Relaxed point defects in Hg2CdTe2S (Cmc21)

Each is one defect in a periodic cell, named by the atoms that it adds and removes. Nearby atoms may have rearranged, and its site needn't be the most stable one. Unless it was free, the lattice is the bulk crystal's, which may come from another functional.

Cd in place of one S atom (Cd9Hg16S7Te16, charge +3, atomic moments summing to 0.5 μB), relaxed in r2SCAN+rVV10:
48
Lattice="0 -7.68 7.3066 0 -7.68 -7.3066 13.3606 0 0" pbc="T T T"
Cd 0.007 -7.005 -5.918
Cd 6.675 -8.74 -3.954
Cd 13.353 -5.04 -3.803
Hg 2.189 -9.06 -3.653
Hg 11.153 -9.046 -3.63
Hg 4.618 -5.192 -3.528
Hg 8.734 -5.183 -3.513
S 13.354 -10.241 -2.981
Te 4.554 -10.234 -2.853
Te 8.795 -10.234 -2.85
S 6.678 -6.489 -2.805
Te 2.211 -6.401 -2.765
Te 11.141 -6.388 -2.744
Cd 0.004 -9.84 -0.553
Cd 0 -2.866 -0.366
Cd 6.659 -14.179 -0.3
Cd 6.688 -6.559 -0.277
Hg 2.58 -14.12 -0.245
Hg 10.746 -14.117 -0.243
Hg 4.647 -10.078 -0.083
Hg 8.737 -10.097 -0.076
Hg 8.625 -2.482 -0.064
Hg 4.766 -2.502 -0.041
Hg 2.092 -6.342 0.11
Hg 11.258 -6.345 0.141
S 6.691 -8.843 0.808
Te 4.509 -5.125 0.821
Te 8.85 -5.106 0.826
Te 2.158 -1.382 0.789
Te 11.221 -1.364 0.804
S 6.687 -1.099 0.826
Te 4.57 -12.724 0.936
Te 8.758 -12.734 0.948
Te 11.158 -9.051 0.878
Te 2.212 -9.045 0.864
S 13.359 -5.071 0.851
Cd 6.685 -8.721 3.326
Cd 0.01 -4.895 3.387
Hg 4.633 -5.216 3.628
Hg 8.725 -5.22 3.632
Hg 2.104 -9.137 3.699
Hg 11.297 -9.116 3.714
S 0.013 -10.395 4.422
Te 2.166 -6.4 4.374
Te 11.201 -6.385 4.381
Te 4.552 -10.171 4.481
Te 8.836 -10.158 4.463
S 6.679 -6.474 4.486

Cd in place of one S atom (Cd9Hg16S7Te16, charge -1, atomic moments summing to 0.6 μB), relaxed in r2SCAN+rVV10:
48
Lattice="0 -7.68 7.3066 0 -7.68 -7.3066 13.3606 0 0" pbc="T T T"
Cd 13.307 -6.84 -5.904
Hg 11.191 -9.191 -3.862
Hg 2.129 -9.087 -3.894
Cd 6.673 -8.838 -3.935
Cd 13.358 -5.088 -3.788
Hg 4.591 -5.255 -3.676
Hg 8.831 -5.305 -3.672
S 0.013 -10.324 -3.067
S 6.693 -6.525 -2.852
Te 4.491 -10.254 -2.832
Te 8.828 -10.251 -2.769
Te 2.246 -6.477 -2.709
Te 11.148 -6.527 -2.697
Cd 0.036 -10.5 -0.528
Cd 6.649 -14.336 -0.31
Cd 6.696 -6.558 -0.317
Hg 1.696 -12.756 -0.167
Cd 0.011 -2.776 -0.202
Hg 11.62 -12.635 -0.096
Hg 8.79 -2.471 -0.061
Hg 4.663 -10.227 0.024
Hg 4.557 -2.509 0.017
Hg 8.783 -10.198 0.105
Hg 2.086 -6.426 0.116
Hg 11.172 -6.369 0.12
Te 2.173 -1.118 0.631
Te 11.198 -1.145 0.669
Te 4.484 -12.918 0.814
Te 8.844 -12.923 0.817
Te 2.144 -9.128 0.834
S 6.696 -8.849 0.809
Te 4.506 -5.188 0.85
S 13.343 -5.113 0.784
S 6.685 -1.248 0.827
Te 11.29 -9.078 0.85
Te 8.808 -5.118 0.913
Cd 0.02 -5.041 3.325
Cd 6.678 -8.781 3.356
Hg 2.053 -9.164 3.673
Hg 11.301 -9.092 3.684
Hg 4.524 -5.285 3.69
Hg 8.877 -5.288 3.765
Te 8.836 -10.264 4.439
S 13.35 -10.46 4.509
Te 4.54 -10.248 4.479
Te 2.147 -6.484 4.522
S 6.688 -6.502 4.467
Te 11.262 -6.451 4.594

Cd in place of one S atom (Cd9Hg16S7Te16, charge -3, atomic moments summing to 0.5 μB), relaxed in r2SCAN+rVV10:
48
Lattice="0 -7.68 7.3066 0 -7.68 -7.3066 13.3606 0 0" pbc="T T T"
Cd 6.658 -8.831 -4.036
Hg 2.111 -9.164 -3.868
Hg 11.234 -9.05 -3.884
Hg 8.801 -5.255 -3.867
Hg 4.593 -5.22 -3.757
Cd 0.206 -4.838 -3.633
S 13.323 -10.373 -3.071
Te 8.844 -10.208 -2.862
S 6.709 -6.525 -2.934
Te 4.515 -10.237 -2.824
Te 11.244 -6.395 -2.799
Te 2.293 -6.519 -2.675
Cd 0.077 -10.906 -0.582
Cd 6.655 -14.392 -0.356
Hg 13.223 -14.097 -0.402
Cd 6.679 -6.627 -0.408
Cd 13.329 -2.614 -0.075
Hg 8.725 -10.307 0.024
Hg 11.279 -6.485 0.009
Hg 8.912 -2.541 -0.003
Hg 4.4 -2.414 0.015
Hg 4.531 -10.229 0.064
Hg 2.183 -6.382 0.159
Te 8.881 -13.031 0.623
Te 4.467 -12.964 0.729
Te 11.298 -9.183 0.725
S 0.008 -5.038 0.724
S 6.668 -1.33 0.74
Te 2.154 -0.975 0.707
Te 11.115 -1.013 0.665
Te 2.017 -9.101 0.794
S 6.661 -8.901 0.756
Te 8.84 -5.242 0.77
Te 4.607 -5.126 0.805
Cd 1.642 -12.523 1.257
Hg 11.737 -12.309 1.513
Cd 13.351 -5.083 3.249
Cd 6.693 -8.818 3.31
Hg 11.287 -8.992 3.576
Hg 2.056 -8.945 3.648
Hg 4.515 -5.294 3.635
Hg 8.812 -5.252 3.608
Te 8.859 -10.273 4.406
Te 4.501 -10.225 4.436
S 6.676 -6.529 4.405
Te 11.174 -6.372 4.55
Te 2.154 -6.334 4.611
S 13.357 -10.199 4.661

Cd in place of one Te atom (Cd9Hg16S8Te15, charge -2), loosely relaxed in r2SCAN+rVV10:
48
Lattice="0 -7.68 7.3066 0 -7.68 -7.3066 13.3606 0 0" pbc="T T T"
Hg 0.917 -7.954 -4.241
Cd 6.649 -8.755 -3.905
Cd 0.138 -5.289 -3.895
Hg 4.465 -5.43 -3.784
Hg 8.828 -5.128 -3.555
Hg 11.215 -9.151 -3.395
Te 4.233 -9.857 -2.966
S 0.064 -10.283 -2.769
Te 8.76 -10.305 -2.768
S 6.853 -6.486 -2.805
Te 11.181 -6.386 -2.671
Cd 2.958 -7.152 -2.5
Hg 1.47 -6.201 -0.519
Cd 6.699 -14.279 -0.309
Cd 0.19 -10.438 -0.251
Cd 6.636 -6.552 -0.283
Cd 0.14 -2.758 -0.27
Hg 4.562 -10.056 -0.174
Hg 2.216 -14.142 -0.113
Hg 4.855 -2.699 -0.042
Hg 11.378 -13.955 0.095
Hg 8.825 -10.173 0.084
Hg 8.953 -2.398 0.067
Hg 11.152 -6.309 0.178
Te 4.571 -12.745 0.673
S 0.16 -12.742 0.832
S 6.723 -8.874 0.801
Te 4.352 -5.289 0.811
Te 2.391 -1.442 0.758
S 6.776 -1.195 0.836
Te 8.895 -12.879 0.885
Te 11.29 -9.048 0.882
Te 2.22 -8.885 0.902
Te 8.764 -5.103 0.931
S 13.172 -4.945 1.001
Te 11.356 -1.297 0.967
Cd 6.683 -8.682 3.329
Cd 0.017 -4.899 3.532
Hg 4.542 -4.939 3.602
Hg 11.474 -9.287 3.704
Hg 2.264 -9.249 3.66
Hg 8.858 -5.359 3.776
Te 4.715 -10.332 4.433
Te 2.221 -6.437 4.39
S 0.184 -10.617 4.484
Te 8.903 -10.109 4.517
S 6.602 -6.404 4.458
Te 11.282 -6.524 4.556

Cd in place of one Te atom (Cd9Hg16S8Te15, charge -4), relaxed in r2SCAN+rVV10:
48
Lattice="0 -7.68 7.3066 0 -7.68 -7.3066 13.3606 0 0" pbc="T T T"
Cd 6.612 -8.751 -3.922
Hg 3.157 -5.012 -3.881
Cd 0.381 -5.13 -3.844
Hg 1.315 -7.91 -3.559
Hg 11.352 -9.153 -3.51
Hg 8.785 -5.406 -3.466
Te 4.268 -10.039 -2.99
S 6.579 -6.448 -2.852
Te 8.813 -10.19 -2.805
Te 11.322 -6.368 -2.802
S 0.009 -10.406 -2.644
Cd 3.864 -7.127 -2.065
Hg 1.464 -5.895 -1.049
Cd 6.757 -14.348 -0.304
Cd 6.681 -6.637 -0.316
Hg 2.32 -14.193 -0.172
Hg 4.408 -10.262 -0.17
Cd 0.157 -2.732 -0.237
Cd 0.152 -10.509 -0.13
Hg 4.574 -2.703 -0.088
Hg 8.854 -2.433 0.021
Hg 11.362 -13.939 0.122
Hg 8.794 -10.183 0.066
Hg 11.336 -6.286 0.055
Te 4.654 -12.867 0.794
S 6.66 -8.952 0.77
Te 2.182 -8.802 0.789
Te 4.397 -5.383 0.752
Te 8.84 -5.179 0.819
S 6.692 -1.278 0.823
Te 8.886 -12.874 0.91
S 0.17 -12.841 0.861
Te 11.245 -9.027 0.875
Te 11.278 -1.314 0.915
Te 2.319 -1.398 0.96
S 13.19 -4.902 1.06
Cd 6.738 -8.745 3.297
Hg 4.812 -4.988 3.53
Hg 2.237 -9.174 3.582
Cd 0.019 -4.961 3.557
Hg 11.343 -9.165 3.723
Hg 8.859 -5.204 3.659
Te 4.697 -10.275 4.414
Te 2.298 -6.411 4.36
S 0.065 -10.392 4.509
Te 8.865 -10.261 4.475
S 6.786 -6.504 4.466
Te 11.2 -6.463 4.576

Cd in place of one Te atom (Cd9Hg16S8Te15, charge +1, atomic moments summing to 0.6 μB), relaxed in r2SCAN+rVV10:
48
Lattice="0 -7.68 7.3066 0 -7.68 -7.3066 13.3606 0 0" pbc="T T T"
Cd 6.75 -8.709 -4.006
Cd 13.105 -4.777 -4.023
Hg 2.131 -9.433 -3.796
Hg 11.198 -9.089 -3.69
Hg 4.614 -5.262 -3.743
Hg 8.846 -5.211 -3.632
S 13.345 -10.276 -2.808
Te 8.816 -10.227 -2.805
Te 4.592 -10.146 -2.817
Cd 2.298 -6.497 -2.833
S 6.73 -6.464 -2.842
Te 11.274 -6.413 -2.763
Cd 6.71 -14.289 -0.377
Cd 0.023 -10.435 -0.265
Cd 6.664 -6.583 -0.305
Cd 13.357 -2.732 -0.279
Hg 1.928 -6.297 -0.1
Hg 11.212 -13.965 0.002
Hg 2.139 -13.899 -0.006
Hg 4.589 -10.092 0.043
Hg 8.801 -10.131 0.026
Hg 4.636 -2.496 0.022
Hg 8.797 -2.466 -0.011
Hg 11.232 -6.275 0.092
Te 4.574 -12.807 0.75
Te 8.81 -12.824 0.843
S 13.354 -12.736 0.825
Te 2.163 -8.976 0.829
Te 11.225 -8.987 0.843
S 6.7 -8.868 0.808
Te 4.436 -5.186 0.771
Te 8.799 -5.138 0.838
Te 2.186 -1.26 0.789
Te 11.206 -1.291 0.82
S 6.699 -1.186 0.78
S 13.305 -4.983 0.869
Cd 6.679 -8.775 3.341
Cd 13.316 -4.905 3.401
Hg 4.535 -5.186 3.604
Hg 11.291 -9.068 3.674
Hg 2.182 -9.029 3.653
Hg 8.764 -5.239 3.664
S 6.631 -6.47 4.407
S 0.07 -10.308 4.488
Te 4.545 -10.253 4.494
Te 8.853 -10.198 4.472
Te 11.19 -6.375 4.495
Te 2.135 -6.342 4.487

Cd in place of one Te atom (Cd9Hg16S8Te15, charge -1, atomic moments summing to 0.6 μB), relaxed in r2SCAN+rVV10:
48
Lattice="0 -7.68 7.3066 0 -7.68 -7.3066 13.3606 0 0" pbc="T T T"
Cd 13.278 -5.067 -4.027
Cd 6.629 -8.805 -3.911
Hg 0.856 -7.727 -3.925
Hg 4.466 -5.335 -3.655
Hg 8.747 -5.152 -3.629
Hg 11.183 -9.153 -3.542
S 0.038 -10.266 -2.871
Te 4.249 -9.966 -2.926
Te 8.768 -10.298 -2.785
S 6.791 -6.517 -2.811
Te 11.117 -6.384 -2.752
Cd 3.152 -7.297 -2.391
Cd 0.043 -10.472 -0.375
Cd 6.755 -6.596 -0.288
Cd 0.16 -2.751 -0.287
Cd 6.681 -14.282 -0.25
Hg 4.659 -10.166 -0.163
Hg 2.159 -14.185 -0.059
Hg 2.103 -6.294 -0.081
Hg 11.326 -14.035 0.018
Hg 4.645 -2.477 -0.041
Hg 8.853 -2.45 0.037
Hg 8.827 -10.155 0.051
Hg 11.302 -6.31 0.085
Te 8.894 -12.865 0.838
S 0.082 -12.752 0.752
Te 4.515 -12.815 0.789
Te 2.195 -9.07 0.835
S 6.711 -8.895 0.821
S 0.048 -5.047 0.832
S 6.739 -1.214 0.84
Te 11.271 -9.035 0.854
Te 4.596 -5.157 0.884
Te 8.886 -5.154 0.891
Te 11.299 -1.362 0.875
Te 2.272 -1.399 0.966
Cd 6.676 -8.734 3.353
Cd 0.029 -4.859 3.376
Hg 2.177 -9.098 3.641
Hg 11.399 -9.199 3.691
Hg 8.836 -5.341 3.736
Hg 4.596 -5.068 3.702
Te 2.191 -6.375 4.43
S 0.137 -10.51 4.466
Te 4.593 -10.267 4.455
Te 8.877 -10.147 4.497
S 6.643 -6.458 4.507
Te 11.3 -6.458 4.481

Cd in place of one Te atom (Cd9Hg16S8Te15, charge -3, atomic moments summing to 0.6 μB), relaxed in r2SCAN+rVV10:
48
Lattice="0 -7.68 7.3066 0 -7.68 -7.3066 13.3606 0 0" pbc="T T T"
Cd 0.092 -5.029 -3.987
Hg 2.869 -4.848 -3.972
Cd 6.669 -8.832 -3.911
Hg 11.362 -9.152 -3.576
Hg 8.68 -5.249 -3.543
Hg 1.143 -7.657 -3.257
Te 4.226 -9.894 -2.941
Te 11.185 -6.37 -2.856
S 0.071 -10.421 -2.839
Te 8.855 -10.231 -2.803
S 6.587 -6.528 -2.798
Cd 4 -6.917 -2.363
Hg 2.093 -6.423 -0.45
Cd 6.743 -14.327 -0.285
Cd 0.046 -10.572 -0.332
Cd 6.727 -6.617 -0.251
Hg 4.507 -10.298 -0.185
Cd 0.182 -2.719 -0.221
Hg 2.281 -14.159 -0.12
Hg 11.319 -14.063 -0.01
Hg 11.397 -6.343 -0.013
Hg 4.456 -2.468 -0.011
Hg 8.772 -2.489 -0.003
Hg 8.765 -10.175 0.063
S 0.065 -12.858 0.753
Te 11.253 -9.061 0.831
S 6.64 -8.938 0.803
Te 8.943 -5.207 0.822
S 0.133 -5.09 0.761
S 6.696 -1.252 0.84
Te 4.637 -12.883 0.862
Te 8.909 -12.883 0.864
Te 2.14 -9.091 0.894
Te 4.573 -5.171 0.909
Te 11.235 -1.4 0.855
Te 2.201 -1.305 1.128
Cd 6.659 -8.707 3.333
Cd 0.119 -4.979 3.319
Hg 2.302 -9.221 3.718
Hg 11.358 -9.145 3.698
Hg 8.844 -5.25 3.672
Hg 4.701 -4.938 3.716
Te 2.284 -6.447 4.385
Te 11.282 -6.417 4.442
S 0.058 -10.402 4.535
Te 4.741 -10.359 4.516
Te 8.857 -10.174 4.455
S 6.733 -6.457 4.487

Te in place of one Cd atom (Cd15Hg32S16Te33, charge +2), relaxed in r2SCAN+rVV10:
96
Lattice="0 -15.36 0 -13.3606 -7.68 0 0 -7.68 -14.6133" pbc="T T T"
Hg -4.635 -25.583 -14.584
Hg -8.817 -25.436 -14.597
Hg -11.272 -21.678 -14.566
Hg -8.731 -17.903 -14.585
Hg -4.548 -17.755 -14.602
Hg -2.1 -13.991 -14.567
S -0.004 -20.622 -13.951
Te -11.162 -16.667 -13.857
Te -2.198 -8.993 -13.862
Te -11.27 -24.395 -13.752
S -6.689 -24.262 -13.772
Te -4.527 -20.484 -13.792
Te -2.094 -16.713 -13.761
S -6.674 -16.583 -13.773
Te -8.836 -12.805 -13.791
S -0.002 -12.742 -13.753
Te -8.847 -20.559 -13.714
Te -4.521 -12.877 -13.708
Cd -6.646 -16.43 -11.251
Cd -6.716 -24.113 -11.249
Te 0.001 -20.156 -11.176
Cd 0 -12.663 -11.225
Hg -11.265 -16.942 -11.114
Hg -2.096 -9.245 -11.119
Hg -11.166 -24.371 -10.955
Hg -4.504 -20.545 -11.01
Hg -2.194 -16.703 -10.968
Hg -8.846 -12.863 -11.009
Hg -8.742 -20.54 -10.891
Hg -4.598 -12.865 -10.882
S -6.61 -21.815 -10.158
S -6.742 -14.133 -10.157
Te -8.824 -25.59 -10.055
Te -11.176 -21.714 -10.067
Te -4.538 -17.91 -10.058
Te -8.834 -17.824 -10.083
Te -2.173 -14.049 -10.063
S -0.004 -10.341 -10.147
Te -4.523 -10.145 -10.088
Te -2.058 -21.776 -10.015
Te -11.302 -14.096 -10.019
S 0.001 -17.898 -9.924
Cd -6.696 -21.964 -7.639
Cd -6.662 -14.286 -7.639
Cd 0.001 -10.412 -7.612
Cd 0.001 -18.054 -7.377
Hg -11.264 -21.614 -7.238
Hg -8.75 -17.801 -7.24
Hg -4.569 -17.796 -7.225
Hg -2.105 -13.931 -7.231
Hg -8.791 -10.119 -7.22
Hg -4.613 -10.116 -7.248
Hg -11.263 -13.94 -7.026
Hg -2.105 -6.262 -7.017
Te -8.81 -20.491 -6.474
Te -4.567 -20.5 -6.457
Te -11.205 -16.672 -6.464
S -6.671 -16.533 -6.459
Te -8.796 -12.825 -6.462
Te -4.555 -12.804 -6.471
S -0.001 -12.68 -6.474
Te -2.155 -8.995 -6.465
S -6.69 -8.851 -6.46
Te -11.173 -24.301 -6.396
Te -2.186 -16.622 -6.396
S -0.002 -5.009 -6.354
Cd -13.356 -20.285 -3.934
Cd -6.696 -16.46 -3.921
Cd -6.663 -8.78 -3.921
Cd -13.355 -12.656 -3.792
Hg -8.725 -20.611 -3.651
Hg -2.126 -16.851 -3.573
Hg -11.256 -16.794 -3.621
Hg -8.774 -12.95 -3.623
Hg -4.627 -12.932 -3.646
Hg -11.228 -9.17 -3.572
Hg -2.099 -9.113 -3.622
Hg -4.579 -5.268 -3.615
Te -11.178 -21.775 -2.925
Te -2.175 -14.096 -2.927
S -13.358 -18.026 -2.801
Te -8.837 -17.93 -2.802
Te -4.564 -17.941 -2.793
S -6.684 -14.19 -2.79
Te -11.177 -14.11 -2.77
S -13.358 -10.342 -2.776
Te -8.793 -10.264 -2.794
Te -4.52 -10.248 -2.805
S -6.672 -6.511 -2.789
Te -2.177 -6.43 -2.772
Cd -6.692 -14.292 -0.254
Cd 0 -10.593 -0.278
Cd -6.672 -6.613 -0.254
Hg -11.153 -21.662 -0.158
Hg -2.214 -13.987 -0.159
Cd -13.356 -10.462 -0.241

Hg in place of one Te atom (Cd16Hg33S16Te31, charge +2), relaxed in r2SCAN+rVV10:
96
Lattice="0 -15.36 0 -13.3606 -7.68 0 0 -7.68 -14.6133" pbc="T T T"
Te -11.209 -24.326 -13.871
Te -2.169 -8.96 -13.854
S -6.702 -24.229 -13.776
Te -8.849 -20.488 -13.781
Te -4.55 -20.484 -13.762
S -0.047 -20.377 -13.808
Te -11.195 -16.622 -13.777
S -6.684 -16.562 -13.846
Te -2.159 -16.641 -13.78
Te -8.866 -12.817 -13.794
Te -4.529 -12.806 -13.777
S -0.005 -12.714 -13.785
Cd -0.282 -20.16 -11.344
Cd -6.627 -16.489 -11.343
Cd -6.735 -24.129 -11.237
Cd -0.031 -12.661 -11.249
Hg -11.334 -24.345 -11.101
Hg -11.243 -17.256 -11.075
Hg -8.327 -12.608 -11.078
Hg -2.217 -9.126 -11.089
Hg -8.735 -20.576 -10.964
Hg -4.473 -20.633 -10.951
Hg -2.131 -16.771 -10.968
Hg -4.509 -12.935 -10.967
S -6.636 -21.831 -10.152
S -6.652 -14.225 -10.157
Hg -11.161 -14.016 -10.218
S -0.084 -10.335 -10.159
S -13.334 -25.685 -10.141
Te -8.94 -25.509 -10.062
Te -2.076 -21.832 -10.064
Te -11.179 -21.713 -10.131
Te -8.772 -17.862 -10.068
Te -4.528 -17.933 -10.109
Te -2.144 -14.102 -10.075
Te -4.578 -10.242 -10.116
Cd -6.686 -21.932 -7.621
Cd 0.001 -18.066 -7.605
Cd -6.634 -14.293 -7.62
Cd -0.072 -10.442 -7.624
Hg -11.291 -21.633 -7.313
Hg -4.547 -17.78 -7.283
Hg -4.58 -10.114 -7.293
Hg -8.731 -17.844 -7.193
Hg -2.12 -13.955 -7.239
Hg -8.802 -10.04 -7.2
Hg -2.18 -6.295 -7.215
Hg -11.271 -13.94 -6.833
Te -8.855 -20.528 -6.457
Te -4.565 -20.47 -6.452
Te -11.22 -16.691 -6.549
S -6.661 -16.545 -6.47
Te -8.791 -12.794 -6.536
Te -4.545 -12.803 -6.464
S -0.006 -12.7 -6.48
Te -2.166 -8.984 -6.451
S -6.67 -8.848 -6.479
S -0.046 -5.003 -6.495
Te -11.238 -24.308 -6.437
Te -2.141 -16.651 -6.444
Cd -13.354 -20.294 -3.944
Cd -6.671 -16.441 -3.933
Cd -6.675 -8.751 -3.941
Cd -0.037 -4.909 -3.932
Hg -11.273 -16.744 -3.678
Hg -8.78 -12.92 -3.665
Hg -8.771 -20.59 -3.629
Hg -2.12 -16.771 -3.616
Hg -4.594 -12.927 -3.636
Hg -11.28 -9.09 -3.609
Hg -2.119 -9.104 -3.622
Hg -4.581 -5.244 -3.624
S -13.358 -18.005 -2.856
Te -8.848 -17.89 -2.857
Te -2.157 -14.061 -2.854
Te -11.217 -14.049 -2.86
Te -8.837 -10.221 -2.857
Te -11.2 -21.744 -2.811
Te -4.542 -17.909 -2.817
S -6.695 -14.161 -2.823
Te -4.543 -10.231 -2.828
S -6.686 -6.479 -2.818
Te -2.16 -6.398 -2.828
S -0.012 -2.642 -2.806
Cd -6.696 -14.266 -0.288
Cd -13.352 -10.432 -0.273
Cd -0.031 -10.404 -0.329
Cd -6.673 -6.579 -0.289
Hg -2.173 -13.938 -0.058
Hg -11.325 -21.602 -0.023
Hg -8.766 -17.79 -0.044
Hg -4.614 -17.796 -0.005
Hg -11.268 -13.931 -0.028
Hg -8.78 -10.143 -0.048
Hg -4.559 -10.121 -0.021
Hg -2.108 -6.264 -0.015
